Relaxed point defects in Sn3CdO7 (P-1)

Each is one defect in a periodic cell, named by the atoms that it adds and removes. Nearby atoms may have rearranged, and its site needn't be the most stable one. Unless it was free, the lattice is the bulk crystal's, which may come from another functional.

One interstitial Sn atom (Cd8O56Sn25, charge +2), loosely relaxed in r2SCAN:
89
Lattice="-6.6742 4.2315 -6.5223 7.7766 -2.6458 -6.3904 -1.932 -9.8466 -6.5138" pbc="T T T"
O -0.761 -7.746 -16.809
Sn 0.644 -8.444 -15.554
O -2.641 -5.975 -15.554
Cd -0.822 -4.952 -15.482
O -5.2 -6.422 -15.079
O 0.88 -6.425 -14.989
O 2.563 -8.49 -14.578
O 0.134 -1.397 -14.519
O -0.534 -8.972 -13.979
Sn 3.784 -9.985 -13.761
Sn -3.494 -6.525 -13.811
Sn 1.356 -2.986 -13.796
Sn 2.585 -6.574 -13.71
O -0.39 -3.949 -13.607
O 4.989 -11.511 -13.124
O -3.446 -4.554 -13.082
O 2.54 -4.53 -13.139
O -1.666 -6.501 -12.835
O -4.707 -7.188 -12.378
O 1.327 -7.162 -12.293
O -0.899 0.055 -12.258
Sn -7.707 -4.576 -12.182
Sn -2.502 -1.043 -12.235
Sn -0.481 -8.014 -12.095
Sn -1.585 -4.55 -12.115
O 1.456 -2.074 -11.927
O 3.842 -9.107 -11.848
O -4.64 -2.19 -11.835
O -1.587 -2.588 -11.319
O 0.659 -9.63 -11.245
O -6.025 -4.883 -10.943
O 0.056 -4.617 -10.832
Cd -4.278 -6.163 -10.492
Cd 1.665 -6.101 -10.426
O -2.495 -5.075 -10.384
O 3.435 -4.974 -10.389
Cd -0.616 1.062 -10.358
Sn 2.599 -9.647 -10.292
Sn 0.304 -2.607 -10.343
O -3.18 -0.384 -10.257
Sn -5.843 -3.019 -10.243
O -0.652 -7.348 -10.142
O 5.498 -7.198 -10.051
O 2.917 -0.272 -10.096
O -6.087 -1.036 -9.443
O -3.834 -8.009 -9.329
O 2.191 -7.946 -9.268
O -0.282 -0.941 -9.315
Sn -1.074 -5.642 -9.108
Sn 4.833 -5.533 -9.115
O -4.309 -3.368 -9.056
O 1.729 -3.13 -9.059
Cd -0.212 -9.203 -8.965
Cd -2.527 -2.257 -9.035
Cd 3.547 -2.083 -8.979
Sn -3.345 1.431 -9.042
O -0.877 -3.65 -8.526
O 5.151 -3.585 -8.491
O 0.831 -5.7 -8.078
O -1.484 1.353 -8.142
O -4.68 0.885 -7.593
O -2.236 -6.135 -7.481
O 3.744 -6.132 -7.497
Sn 0.797 -3.718 -7.411
Sn -0.382 -0.289 -7.352
Sn 1.989 -7.321 -7.328
Sn 6.863 -3.625 -7.307
O -2.221 -1.115 -7.197
O 0.223 -8.217 -7.085
O 3.987 -1.169 -7.051
O 0.882 -1.786 -6.604
O -5.778 3.316 -6.437
O -3.371 -3.738 -6.33
O 2.612 -3.805 -6.223
O -0.174 -4.27 -5.657
Sn -3.475 -1.695 -5.736
Sn -4.604 1.819 -5.668
Sn -2.15 -5.229 -5.58
Sn 2.705 -1.625 -5.641
O -0.296 0.646 -5.472
O -3.477 0.237 -4.88
O -0.985 -6.859 -4.812
Sn 1.562 -4.563 -4.549
O -1.841 -1.737 -4.524
O 4.289 -1.846 -4.3
O 1.836 -2.581 -3.958
Sn -1.565 0.225 -3.947
Cd -0.213 -2.639 -3.656
O -0.073 -0.496 -2.73

One interstitial Sn atom (Cd8O56Sn25, charge +3, atomic moments summing to 0.8 μB), loosely relaxed in r2SCAN:
89
Lattice="-6.6742 4.2315 -6.5223 7.7766 -2.6458 -6.3904 -1.932 -9.8466 -6.5138" pbc="T T T"
O -0.759 -7.745 -16.807
Sn 0.646 -8.443 -15.555
O -2.646 -5.978 -15.556
Cd -0.826 -4.961 -15.479
O -5.206 -6.425 -15.079
O 0.881 -6.426 -14.988
O 2.565 -8.492 -14.576
O 0.138 -1.4 -14.523
O -0.538 -8.972 -13.981
Sn 3.785 -9.986 -13.759
Sn -3.499 -6.525 -13.814
Sn 1.359 -2.988 -13.797
Sn 2.585 -6.574 -13.711
O -0.384 -3.95 -13.61
O 4.99 -11.511 -13.118
O -3.444 -4.548 -13.085
O 2.546 -4.528 -13.142
O -1.671 -6.5 -12.84
O -4.711 -7.188 -12.382
O 1.324 -7.16 -12.296
O -0.913 0.053 -12.26
Sn -7.706 -4.578 -12.181
Sn -2.511 -1.047 -12.231
Sn -0.483 -8.011 -12.097
Sn -1.584 -4.551 -12.116
O 1.457 -2.073 -11.93
O 3.846 -9.109 -11.844
O -4.636 -2.18 -11.829
O -1.592 -2.586 -11.32
O 0.661 -9.63 -11.246
O -6.022 -4.88 -10.947
O 0.057 -4.61 -10.836
Cd -4.277 -6.164 -10.495
Cd 1.663 -6.099 -10.429
O -2.494 -5.075 -10.384
O 3.438 -4.98 -10.386
Cd -0.612 1.063 -10.364
Sn 2.596 -9.648 -10.292
Sn 0.305 -2.607 -10.343
O -3.186 -0.385 -10.257
Sn -5.845 -3.024 -10.239
O -0.652 -7.344 -10.143
O 2.922 -0.269 -10.097
O 5.501 -7.2 -10.048
O -6.082 -1.036 -9.452
O -3.838 -8.011 -9.328
O 2.185 -7.947 -9.269
O -0.282 -0.943 -9.316
Sn -1.074 -5.64 -9.108
Sn 4.837 -5.536 -9.115
O -4.309 -3.364 -9.057
O 1.731 -3.128 -9.061
Cd -0.214 -9.197 -8.963
Cd -2.524 -2.259 -9.027
Cd 3.548 -2.082 -8.979
Sn -3.346 1.434 -9.047
O -0.875 -3.653 -8.525
O 5.148 -3.594 -8.484
O -1.492 1.347 -8.151
O 0.833 -5.701 -8.076
O -4.683 0.882 -7.602
O -2.232 -6.134 -7.474
O 3.743 -6.131 -7.493
Sn 0.8 -3.718 -7.415
Sn -0.38 -0.29 -7.353
Sn 1.989 -7.323 -7.332
Sn 6.858 -3.623 -7.304
O -2.213 -1.119 -7.191
O 0.226 -8.215 -7.081
O 3.99 -1.173 -7.049
O 0.89 -1.788 -6.602
O -5.785 3.312 -6.436
O -3.371 -3.741 -6.329
O 2.609 -3.812 -6.221
O -0.17 -4.267 -5.657
Sn -3.471 -1.698 -5.733
Sn -4.605 1.819 -5.669
Sn -2.149 -5.228 -5.576
Sn 2.707 -1.624 -5.641
O -0.293 0.645 -5.473
O -3.477 0.237 -4.881
O -0.979 -6.855 -4.809
Sn 1.557 -4.556 -4.55
O -1.843 -1.734 -4.518
O 4.284 -1.85 -4.3
O 1.834 -2.585 -3.958
Sn -1.566 0.228 -3.949
Cd -0.209 -2.617 -3.654
O -0.078 -0.487 -2.725

O in place of one Cd atom (Cd7O57Sn24, charge +2), loosely relaxed in r2SCAN:
88
Lattice="-6.6742 4.2315 -6.5223 7.7766 -2.6458 -6.3904 -1.932 -9.8466 -6.5138" pbc="T T T"
O -0.768 -7.773 -16.824
Sn 0.691 -8.364 -15.577
O -2.692 -6.015 -15.625
Cd -0.814 -5.017 -15.406
O -5.263 -6.494 -15.106
O 0.886 -6.39 -14.993
O 2.619 -8.438 -14.593
O 0.183 -1.418 -14.496
O -0.539 -8.909 -13.999
Sn -3.516 -6.538 -13.851
Sn 3.804 -10.033 -13.837
Sn 2.549 -6.495 -13.752
Sn 1.358 -2.995 -13.829
O -0.384 -3.962 -13.527
O 5.016 -11.536 -13.097
O -3.423 -4.562 -13.147
O 2.581 -4.501 -13.038
O -1.705 -6.473 -12.823
O -4.726 -7.14 -12.404
O 1.324 -7.12 -12.28
O -1.067 0.052 -12.299
Sn -7.655 -4.557 -12.166
Sn -0.496 -7.967 -12.098
Sn -1.641 -4.488 -12.074
Sn -2.808 -0.933 -12.123
O -4.556 -2.127 -11.954
O 3.74 -9.22 -11.871
O 1.487 -2.061 -11.928
O 0.611 -9.659 -11.302
O -1.648 -2.509 -11.288
O -5.988 -4.683 -10.911
O 0.009 -4.559 -10.757
Cd -4.311 -6.165 -10.5
Cd 1.719 -6.017 -10.426
Sn -5.755 -2.703 -10.378
Sn 0.274 -2.533 -10.388
Cd -0.667 1.073 -10.44
Sn 2.493 -9.676 -10.296
O -2.535 -5.031 -10.333
O 3.561 -4.998 -10.278
O -0.643 -7.276 -10.146
O -3.16 -0.318 -10.149
O 3.063 -0.217 -10.079
O 5.282 -7.376 -10.004
O -3.736 -8.048 -9.377
O -6.263 -1.048 -9.351
O 2.087 -7.969 -9.283
O -0.262 -0.9 -9.311
Sn -1.083 -5.595 -9.075
Sn 5.099 -5.58 -9.096
O -4.342 -3.197 -9.065
O 1.688 -3.085 -9.109
Cd -2.482 -2.226 -9.005
Cd 3.586 -2.169 -9.023
Sn -3.41 1.333 -9.048
Cd -0.207 -9.105 -8.935
O 5.274 -3.548 -8.538
O -0.89 -3.693 -8.299
O -1.523 1.344 -8.166
O 0.846 -5.684 -8.061
O -4.67 0.863 -7.565
O 3.798 -6.064 -7.499
O -2.247 -6.15 -7.446
Sn 0.919 -3.735 -7.387
Sn -0.38 -0.239 -7.353
Sn 2.062 -7.273 -7.332
Sn 6.909 -3.705 -7.255
O 0.286 -8.187 -7.06
O -2.159 -1.153 -7.123
O 3.971 -1.111 -7.136
O 0.854 -1.757 -6.67
O 2.679 -3.627 -6.366
O -3.412 -3.78 -6.309
O -5.766 3.293 -6.34
Sn 2.665 -1.628 -5.787
Sn -3.383 -1.755 -5.649
Sn -4.557 1.784 -5.641
Sn -2.346 -5.328 -5.511
O -0.174 -4.144 -5.515
O -0.277 0.64 -5.45
O -1.003 -6.796 -4.871
O -3.358 0.195 -4.852
O -1.695 -1.953 -4.42
O 0.086 -3.495 -4.257
O 4.018 -1.931 -4.3
O 1.183 -2.851 -4.172
Sn -1.418 0.045 -3.846
O 0.074 -0.541 -2.63

O in place of one Cd atom (Cd7O57Sn24, charge -2), loosely relaxed in r2SCAN:
88
Lattice="-6.6742 4.2315 -6.5223 7.7766 -2.6458 -6.3904 -1.932 -9.8466 -6.5138" pbc="T T T"
O -0.766 -7.872 -16.841
Sn 0.682 -8.387 -15.567
O -2.6 -5.983 -15.574
Cd -0.768 -4.923 -15.429
O -5.162 -6.437 -15.098
O 0.854 -6.442 -14.98
O 2.601 -8.452 -14.587
O 0.134 -1.411 -14.437
O -0.544 -8.904 -13.988
Sn 1.365 -2.971 -13.864
Sn 3.781 -10.043 -13.817
Sn -3.496 -6.546 -13.846
Sn 2.542 -6.478 -13.782
O -0.387 -3.939 -13.511
O 4.985 -11.543 -13.055
O -3.435 -4.562 -13.145
O 2.591 -4.48 -13.07
O -1.701 -6.484 -12.802
O -4.751 -7.132 -12.405
O 1.321 -7.064 -12.295
O -1.093 0.05 -12.314
Sn -7.661 -4.588 -12.164
Sn -0.467 -7.979 -12.09
Sn -1.644 -4.48 -12.09
Sn -2.83 -0.939 -12.135
O -4.558 -2.17 -11.964
O 3.825 -9.145 -11.911
O 1.46 -2.1 -11.875
O 0.716 -9.574 -11.32
O -1.651 -2.521 -11.29
O -5.995 -4.707 -10.905
O 0.028 -4.627 -10.823
Cd -4.326 -6.176 -10.491
Cd 1.747 -6.038 -10.41
O -2.53 -5.081 -10.374
Sn -5.808 -2.677 -10.404
Cd -0.682 1.002 -10.418
Sn 2.632 -9.658 -10.323
O 3.545 -4.978 -10.284
Sn 0.257 -2.626 -10.28
O -3.047 -0.296 -10.165
O 5.173 -7.367 -10.071
O -0.657 -7.32 -10.147
O 3.05 -0.249 -10.06
O -3.817 -8.068 -9.372
O 2.127 -7.981 -9.291
O -6.427 -1.174 -9.285
O -0.201 -0.899 -9.292
Sn 5.139 -5.577 -9.164
Sn -1.064 -5.608 -9.108
O -4.366 -3.235 -9.125
Sn -3.45 1.396 -9.111
Cd -0.136 -9.175 -8.984
O 1.664 -3.154 -8.978
Cd -2.549 -2.185 -9.022
Cd 3.532 -2.202 -8.966
O -0.873 -3.609 -8.562
O 5.238 -3.562 -8.531
O 0.852 -5.7 -8.156
O -1.538 1.34 -8.137
O -2.278 -6.184 -7.553
O 3.796 -6.072 -7.521
O -4.654 0.862 -7.542
Sn 2.046 -7.264 -7.356
Sn -0.371 -0.258 -7.333
Sn 0.766 -3.749 -7.223
Sn 6.873 -3.695 -7.248
O 0.279 -8.216 -7.074
O -2.169 -1.146 -7.138
O 3.932 -1.125 -7.086
O 0.87 -1.73 -6.655
O -3.433 -3.759 -6.372
O 2.627 -3.659 -6.306
O -5.775 3.267 -6.349
O -0.432 -4.471 -5.878
Sn -3.383 -1.761 -5.654
Sn -2.189 -5.253 -5.604
Sn 2.663 -1.67 -5.645
Sn -4.578 1.752 -5.627
O -0.282 0.653 -5.434
O -1.054 -6.907 -4.83
O -3.393 0.201 -4.847
O -1.72 -1.907 -4.461
O 4.293 -1.808 -4.34
O 0.672 -3.094 -3.966
O 1.733 -2.18 -3.838
Sn -1.441 0.027 -3.847
O 0.007 -0.412 -2.55

O in place of one Cd atom (Cd7O57Sn24, charge +1, atomic moments summing to 0.9 μB), loosely relaxed in r2SCAN:
88
Lattice="-6.6742 4.2315 -6.5223 7.7766 -2.6458 -6.3904 -1.932 -9.8466 -6.5138" pbc="T T T"
O -0.772 -7.777 -16.823
Sn 0.682 -8.365 -15.568
O -2.689 -6.006 -15.621
Cd -0.801 -5.002 -15.405
O -5.268 -6.501 -15.125
O 0.877 -6.408 -14.975
O 2.621 -8.446 -14.593
O 0.175 -1.423 -14.498
O -0.551 -8.905 -14.003
Sn -3.523 -6.553 -13.86
Sn 3.796 -10.035 -13.831
Sn 2.552 -6.5 -13.754
Sn 1.353 -3.01 -13.838
O -0.394 -3.964 -13.512
O 5.007 -11.535 -13.089
O -3.439 -4.576 -13.143
O 2.587 -4.512 -13.035
O -1.715 -6.478 -12.819
O -4.743 -7.138 -12.409
O 1.323 -7.117 -12.28
O -1.053 0.034 -12.296
Sn -7.661 -4.556 -12.164
Sn -0.496 -7.97 -12.104
Sn -1.657 -4.49 -12.074
Sn -2.806 -0.94 -12.14
O -4.547 -2.139 -11.953
O 3.752 -9.206 -11.873
O 1.474 -2.072 -11.929
O 0.611 -9.655 -11.301
O -1.651 -2.515 -11.285
O -5.998 -4.673 -10.904
O -0.003 -4.572 -10.759
Cd -4.326 -6.164 -10.503
Cd 1.716 -6.023 -10.421
Sn -5.747 -2.687 -10.364
Sn 0.268 -2.545 -10.373
Cd -0.673 1.064 -10.435
Sn 2.504 -9.678 -10.311
O -2.537 -5.051 -10.334
O 3.547 -5.008 -10.278
O -3.123 -0.322 -10.166
O -0.64 -7.277 -10.149
O 3.053 -0.212 -10.082
O 5.267 -7.374 -10.014
O -3.756 -8.051 -9.375
O 2.089 -7.979 -9.281
O -6.312 -1.094 -9.318
O -0.253 -0.9 -9.309
Sn -1.078 -5.594 -9.075
Sn 5.104 -5.566 -9.12
O -4.331 -3.23 -9.071
O 1.688 -3.102 -9.108
Sn -3.453 1.331 -9.09
Cd -2.496 -2.216 -9
Cd 3.572 -2.162 -9.013
Cd -0.2 -9.109 -8.937
O 5.263 -3.546 -8.523
O -0.888 -3.681 -8.321
O -1.547 1.338 -8.176
O 0.842 -5.685 -8.052
O -4.679 0.856 -7.574
O -2.243 -6.154 -7.455
O 3.803 -6.081 -7.507
Sn 0.904 -3.73 -7.371
Sn -0.387 -0.237 -7.35
Sn 2.063 -7.276 -7.333
Sn 6.906 -3.709 -7.254
O 0.287 -8.195 -7.061
O -2.163 -1.152 -7.12
O 3.957 -1.106 -7.122
O 0.864 -1.746 -6.701
O 2.695 -3.63 -6.396
O -3.398 -3.778 -6.317
O -5.769 3.29 -6.335
Sn 2.645 -1.645 -5.763
Sn -3.385 -1.748 -5.636
Sn -4.569 1.768 -5.646
Sn -2.316 -5.316 -5.52
O -0.099 -4.127 -5.493
O -0.282 0.646 -5.445
O -1.004 -6.798 -4.88
O -3.387 0.206 -4.846
O -1.715 -1.921 -4.431
O 4.042 -1.921 -4.305
O 0.19 -3.419 -4.246
O 1.337 -2.754 -4.165
Sn -1.422 0.036 -3.842
O 0.057 -0.512 -2.605

O in place of one Cd atom (Cd7O57Sn24, charge -1, atomic moments summing to 0.9 μB), loosely relaxed in r2SCAN:
88
Lattice="-6.6742 4.2315 -6.5223 7.7766 -2.6458 -6.3904 -1.932 -9.8466 -6.5138" pbc="T T T"
O -0.766 -7.857 -16.828
Sn 0.691 -8.377 -15.566
O -2.626 -5.991 -15.594
Cd -0.776 -4.942 -15.444
O -5.193 -6.462 -15.099
O 0.866 -6.423 -14.976
O 2.603 -8.453 -14.584
O 0.141 -1.413 -14.439
O -0.535 -8.914 -13.989
Sn -3.502 -6.543 -13.851
Sn 3.799 -10.033 -13.82
Sn 2.553 -6.486 -13.77
Sn 1.361 -2.988 -13.845
O -0.394 -3.947 -13.535
O -3.432 -4.562 -13.156
O 4.996 -11.541 -13.059
O 2.596 -4.488 -13.059
O -1.701 -6.484 -12.821
O -4.75 -7.136 -12.411
O 1.326 -7.087 -12.291
O -1.101 0.058 -12.309
Sn -7.659 -4.583 -12.154
Sn -0.473 -7.977 -12.096
Sn -1.643 -4.478 -12.099
Sn -2.831 -0.939 -12.128
O -4.554 -2.165 -11.958
O 3.826 -9.157 -11.904
O 1.466 -2.101 -11.875
O 0.694 -9.605 -11.321
O -1.653 -2.516 -11.294
O -5.994 -4.704 -10.896
O 0.029 -4.622 -10.837
Cd -4.325 -6.178 -10.497
Cd 1.748 -6.037 -10.416
O -2.53 -5.083 -10.386
Sn -5.797 -2.677 -10.387
Cd -0.677 1.013 -10.421
Sn 2.607 -9.663 -10.334
O 3.55 -4.98 -10.279
Sn 0.253 -2.625 -10.288
O -0.663 -7.321 -10.156
O -3.077 -0.289 -10.151
O 5.199 -7.363 -10.062
O 3.06 -0.241 -10.061
O -3.796 -8.062 -9.37
O 2.106 -7.995 -9.292
O -6.36 -1.108 -9.311
O -0.217 -0.902 -9.295
Sn -1.068 -5.608 -9.121
Sn 5.123 -5.58 -9.143
O -4.356 -3.239 -9.113
Sn -3.425 1.382 -9.077
Cd -0.149 -9.151 -8.965
O 1.666 -3.143 -8.987
Cd -2.545 -2.183 -9.016
Cd 3.539 -2.203 -8.983
O -0.874 -3.614 -8.569
O 5.246 -3.56 -8.526
O 0.849 -5.706 -8.165
O -1.525 1.339 -8.14
O -2.266 -6.174 -7.546
O 3.787 -6.069 -7.513
O -4.661 0.864 -7.55
Sn 2.044 -7.264 -7.354
Sn 0.765 -3.76 -7.254
Sn -0.367 -0.259 -7.336
Sn 6.876 -3.695 -7.241
O 0.282 -8.213 -7.06
O -2.16 -1.149 -7.128
O 3.962 -1.134 -7.101
O 0.867 -1.739 -6.646
O -3.423 -3.763 -6.358
O 2.612 -3.658 -6.293
O -5.779 3.268 -6.337
O -0.406 -4.446 -5.859
Sn 2.672 -1.66 -5.698
Sn -2.173 -5.247 -5.598
Sn -3.374 -1.766 -5.646
Sn -4.577 1.754 -5.626
O -0.277 0.648 -5.437
O -1.044 -6.895 -4.819
O -3.384 0.2 -4.847
O -1.706 -1.909 -4.44
O 4.223 -1.842 -4.324
O 0.541 -2.965 -3.948
O 1.725 -2.283 -3.884
Sn -1.437 0.038 -3.842
O 0.023 -0.443 -2.562

O in place of one Sn atom (Cd8O57Sn23, charge -2), loosely relaxed in r2SCAN:
88
Lattice="-6.6742 4.2315 -6.5223 7.7766 -2.6458 -6.3904 -1.932 -9.8466 -6.5138" pbc="T T T"
O -0.878 -7.806 -16.757
Cd -0.546 -5.169 -15.655
Sn 0.643 -8.423 -15.577
O -2.608 -5.837 -15.528
O -5.171 -6.465 -15.084
O 2.626 -8.432 -14.581
O 0.616 -6.661 -14.565
O 0.306 -1.394 -14.611
O -0.542 -9.032 -13.95
Sn -3.483 -6.563 -13.852
Sn 3.751 -10.038 -13.806
Sn 2.408 -6.542 -13.67
O -0.358 -3.976 -13.694
Sn 1.381 -2.966 -13.684
O 5 -11.518 -13.087
O -3.433 -4.593 -13.113
O 2.529 -4.523 -12.956
O -1.714 -6.502 -12.761
O -4.686 -7.164 -12.361
O -1.042 -0.012 -12.41
Sn -1.613 -4.474 -12.182
Sn -2.812 -0.936 -12.2
Sn -0.465 -8.005 -12.108
O 1.381 -7.18 -12.079
O -4.45 -2.05 -12.095
Sn -7.628 -4.523 -12.042
O 3.72 -9.072 -11.917
O 1.453 -2.061 -11.846
O -1.576 -2.521 -11.378
O 0.649 -9.616 -11.248
O 0.032 -4.633 -10.909
O -6.122 -4.923 -10.76
Cd -4.312 -6.05 -10.505
Cd -0.693 0.931 -10.478
O 3.614 -5.086 -10.366
O -2.543 -4.914 -10.383
Sn 2.598 -9.647 -10.293
Cd 1.731 -5.988 -10.304
Sn 0.246 -2.637 -10.29
O -0.768 -7.338 -10.156
O -2.877 -0.256 -10.201
O 5.611 -7.254 -10.102
O 2.907 -0.368 -10.015
O -5.71 -2.209 -9.677
O -3.89 -8.03 -9.385
O -0.162 -0.934 -9.292
O 2.099 -7.967 -9.234
Sn -1.109 -5.605 -9.167
Cd -2.626 -2.248 -9.171
O -5.674 -0.834 -9.198
Sn 5.082 -5.571 -9.109
O 1.713 -3.258 -9.085
Sn -3.446 1.384 -9.118
O -4.658 -2.993 -9.045
Cd -0.14 -9.138 -8.931
Cd 3.526 -2.19 -8.895
O -0.869 -3.595 -8.623
O 5.256 -3.56 -8.56
O 0.781 -5.726 -8.167
O -1.526 1.327 -8.137
O -2.318 -6.155 -7.615
O 3.862 -6.103 -7.601
O -4.622 0.894 -7.48
Sn -0.383 -0.301 -7.353
Sn 2.03 -7.292 -7.267
Sn 0.821 -3.791 -7.34
Sn 6.932 -3.642 -7.28
O -2.186 -1.225 -7.224
O 0.29 -8.26 -7.012
O 3.897 -1.095 -7.042
O 0.826 -1.812 -6.612
O -3.447 -3.77 -6.453
O 2.667 -3.618 -6.396
O -5.781 3.296 -6.315
O -0.486 -4.337 -5.962
Sn -2.248 -5.29 -5.686
Sn -3.354 -1.785 -5.702
Sn 2.644 -1.678 -5.587
Sn -4.546 1.81 -5.588
O -0.309 0.628 -5.46
O -1.305 -6.874 -4.931
O -3.385 0.157 -4.863
O -1.645 -1.893 -4.468
O 4.324 -1.791 -4.338
Cd -0.008 -3.479 -4.052
O 1.776 -2.379 -3.884
Sn -1.476 0.102 -3.869
O 0.012 -0.403 -2.624

O in place of one Sn atom (Cd8O57Sn23, charge -4), loosely relaxed in r2SCAN:
88
Lattice="-6.6742 4.2315 -6.5223 7.7766 -2.6458 -6.3904 -1.932 -9.8466 -6.5138" pbc="T T T"
O -0.834 -7.784 -16.806
Cd -0.883 -4.885 -15.713
Sn 0.624 -8.334 -15.563
O -2.672 -6.023 -15.513
O -5.255 -6.466 -15.022
O 0.861 -6.331 -14.976
O 2.357 -8.496 -14.484
O 0.257 -1.329 -14.494
O -0.61 -8.897 -13.968
Sn -3.543 -6.561 -13.779
Sn 1.346 -2.971 -13.819
Sn 2.525 -6.521 -13.719
O -0.458 -3.9 -13.718
Sn 3.642 -10.015 -13.622
O -3.412 -4.56 -13.128
O 2.515 -4.448 -13.067
O 4.992 -11.496 -13.022
O -1.717 -6.507 -12.789
O 1.225 -7.092 -12.283
O -1.069 0.058 -12.283
O -4.7 -7.1 -12.244
Sn -7.659 -4.496 -12.101
Sn -1.538 -4.486 -12.149
Sn -0.529 -7.995 -12.032
Sn -2.813 -0.944 -12.042
O -4.495 -2.214 -11.882
O 1.431 -1.967 -11.935
O 3.621 -9.216 -11.8
O -1.616 -2.492 -11.324
O 0.56 -9.631 -11.199
O -7.523 -2.691 -11.207
O 0.206 -4.476 -11.067
O -5.973 -4.837 -10.84
Cd 1.702 -6.05 -10.451
O -2.344 -5.003 -10.41
Sn 0.283 -2.567 -10.363
Cd -0.716 1.025 -10.363
Sn 2.544 -9.699 -10.251
O 3.52 -4.986 -10.254
Sn -5.751 -2.761 -10.308
Cd -4.167 -6.107 -10.249
O -0.643 -7.258 -10.094
O -2.996 -0.334 -10.083
O 2.844 -0.237 -10.067
O 5.519 -7.125 -9.949
O -4.143 -8.199 -9.332
O -6.045 -0.972 -9.342
O -0.171 -0.876 -9.29
O 2.146 -7.997 -9.233
O 1.804 -3.073 -9.155
O -4.316 -3.381 -9.102
Sn -3.558 1.382 -9.117
Sn 4.985 -5.536 -8.992
Cd -2.528 -2.297 -8.963
Cd -0.182 -9.126 -8.922
Sn -1.131 -5.625 -8.865
Cd 3.571 -2.022 -8.898
O -0.701 -3.553 -8.693
O 5.201 -3.581 -8.458
O 1.045 -5.697 -8.291
O -2.852 -6.294 -8.218
O -1.613 1.325 -8.086
Sn 0.986 -3.753 -7.483
O -4.651 0.898 -7.497
O 3.777 -6.058 -7.412
Sn 2.059 -7.266 -7.301
Sn -0.401 -0.261 -7.339
Sn 6.891 -3.638 -7.218
O -2.14 -1.217 -7.113
O 0.276 -8.161 -7.039
O 3.828 -1.168 -6.918
O -1.211 -5.35 -6.783
O 0.819 -1.805 -6.644
O -3.524 -3.701 -6.393
O -5.74 3.358 -6.35
O 2.661 -3.678 -6.291
O -0.054 -4.732 -6.093
Sn -3.412 -1.849 -5.648
Sn -4.56 1.812 -5.596
Sn 2.536 -1.718 -5.509
O -0.325 0.636 -5.414
O -3.427 0.153 -4.909
O -1.685 -1.877 -4.436
Cd -0.273 -3.652 -4.202
O 4.182 -1.883 -4.234
O 1.598 -2.476 -3.88
Sn -1.541 0.062 -3.846
O -0.053 -0.34 -2.564

O in place of one Sn atom (Cd8O57Sn23, charge -1, atomic moments summing to 0.9 μB), loosely relaxed in r2SCAN:
88
Lattice="-6.6742 4.2315 -6.5223 7.7766 -2.6458 -6.3904 -1.932 -9.8466 -6.5138" pbc="T T T"
O -0.874 -7.799 -16.744
Cd -0.617 -5.119 -15.657
Sn 0.648 -8.431 -15.584
O -2.624 -5.854 -15.529
O -5.173 -6.467 -15.072
O 0.702 -6.567 -14.675
O 2.627 -8.421 -14.576
O 0.312 -1.415 -14.631
O -0.537 -8.98 -13.952
Sn 3.755 -10.041 -13.789
Sn -3.479 -6.567 -13.843
Sn 2.444 -6.562 -13.654
O -0.352 -3.973 -13.692
Sn 1.371 -2.952 -13.665
O 4.993 -11.528 -13.077
O -3.431 -4.595 -13.111
O 2.543 -4.526 -13.024
O -1.698 -6.496 -12.77
O -4.687 -7.173 -12.361
O -1.036 -0.031 -12.403
Sn -1.615 -4.475 -12.171
Sn -2.812 -0.943 -12.195
Sn -0.498 -8.018 -12.072
O 1.321 -7.141 -12.126
O -4.447 -2.069 -12.056
Sn -7.64 -4.515 -12.037
O 3.708 -9.049 -11.915
O 1.462 -2.069 -11.837
O -1.57 -2.524 -11.367
O 0.645 -9.612 -11.24
O 0.035 -4.635 -10.906
O -6.121 -4.932 -10.759
Cd -4.307 -6.068 -10.503
Cd -0.687 0.934 -10.482
O 3.596 -5.098 -10.394
O -2.543 -4.917 -10.37
Sn 2.592 -9.645 -10.291
Cd 1.716 -6.01 -10.302
Sn 0.257 -2.642 -10.286
O -2.898 -0.267 -10.192
O -0.765 -7.343 -10.135
O 5.59 -7.243 -10.11
O 2.917 -0.366 -10.017
O -5.673 -2.27 -9.698
O -3.894 -8.035 -9.369
O -5.689 -0.929 -9.266
O -0.16 -0.932 -9.292
O 2.095 -7.968 -9.228
Sn -1.108 -5.608 -9.153
Cd -2.567 -2.228 -9.157
Sn 5.051 -5.569 -9.108
O 1.72 -3.261 -9.078
O -4.628 -2.995 -9.116
Sn -3.433 1.39 -9.112
Cd -0.147 -9.153 -8.914
Cd 3.526 -2.182 -8.887
O -0.856 -3.599 -8.615
O 5.251 -3.573 -8.553
O 0.782 -5.727 -8.155
O -1.523 1.329 -8.139
O -2.321 -6.156 -7.607
O 3.849 -6.106 -7.591
O -4.637 0.866 -7.497
Sn -0.371 -0.286 -7.356
Sn 2.025 -7.291 -7.251
Sn 0.832 -3.791 -7.333
Sn 6.932 -3.65 -7.275
O -2.175 -1.212 -7.22
O 0.286 -8.258 -7.002
O 3.892 -1.08 -7.038
O 0.834 -1.801 -6.614
O -3.431 -3.755 -6.481
O 2.671 -3.621 -6.381
O -5.781 3.292 -6.313
O -0.481 -4.335 -5.952
Sn -2.243 -5.291 -5.69
Sn -3.355 -1.765 -5.708
Sn 2.647 -1.677 -5.584
Sn -4.548 1.806 -5.591
O -0.317 0.627 -5.455
O -1.309 -6.87 -4.916
O -3.393 0.16 -4.859
O -1.664 -1.884 -4.468
O 4.323 -1.792 -4.335
Cd -0.029 -3.417 -4.064
O 1.784 -2.388 -3.877
Sn -1.485 0.104 -3.86
O 0.004 -0.418 -2.625
